Relaxed structures: Fm-3m LuS(100) on R-3m YOF(0001)

5 cells of LuS(100) on 6 of YOF(0001), with [011] along [1-210]; the film is strained by +4.2% and +0.3% in the plane and −0.3% along its normal. The learned potential PET-MAD placed the film on the substrate, for up to three pairs of terminations. DFT then relaxed up to 6 Å on each side of the interface, with the rest of the substrate held and the rest of the film rigid, and the same atoms of each slab alone.

The strained slab of Fm-3m LuS(100) alone (25 Lu and 25 S atoms), relaxed in r2SCAN+rVV10:
50
Lattice="3.786 0 0 0 19.6728 0 0 0 24" pbc="T T F"
S 2.8 2.907 6.533
S 2.8 6.842 6.533
S 2.8 10.776 6.533
S 2.8 14.71 6.533
S 2.8 18.645 6.533
Lu 0.907 0.939 6.88
Lu 0.907 4.874 6.88
Lu 0.907 8.809 6.88
Lu 0.907 12.743 6.88
Lu 0.907 16.678 6.88
Lu 2.8 2.908 9.296
Lu 2.8 6.842 9.296
Lu 2.8 10.777 9.296
Lu 2.8 14.711 9.296
Lu 2.8 18.646 9.296
S 0.906 0.94 9.403
S 0.906 4.875 9.403
S 0.906 8.809 9.403
S 0.906 12.744 9.403
S 0.906 16.678 9.403
Lu 0.906 0.94 12.001
S 2.799 2.908 12.001
Lu 0.906 4.875 12.001
S 2.799 6.842 12.001
Lu 0.906 8.809 12.001
S 2.799 10.777 12.001
Lu 0.906 12.744 12.001
S 2.799 14.711 12.001
Lu 0.906 16.679 12.001
S 2.799 18.646 12.001
S 0.906 0.944 14.631
S 0.906 4.878 14.631
S 0.906 8.813 14.631
S 0.906 12.747 14.631
S 0.906 16.682 14.631
Lu 2.8 2.91 14.687
Lu 2.8 6.845 14.687
Lu 2.8 10.779 14.687
Lu 2.8 14.714 14.687
Lu 2.8 18.648 14.687
Lu 0.909 0.941 17.185
Lu 0.909 4.875 17.185
Lu 0.909 8.81 17.185
Lu 0.909 12.744 17.185
Lu 0.909 16.679 17.185
S 2.803 2.91 17.475
S 2.803 6.845 17.475
S 2.803 10.779 17.475
S 2.803 14.714 17.475
S 2.803 18.648 17.475
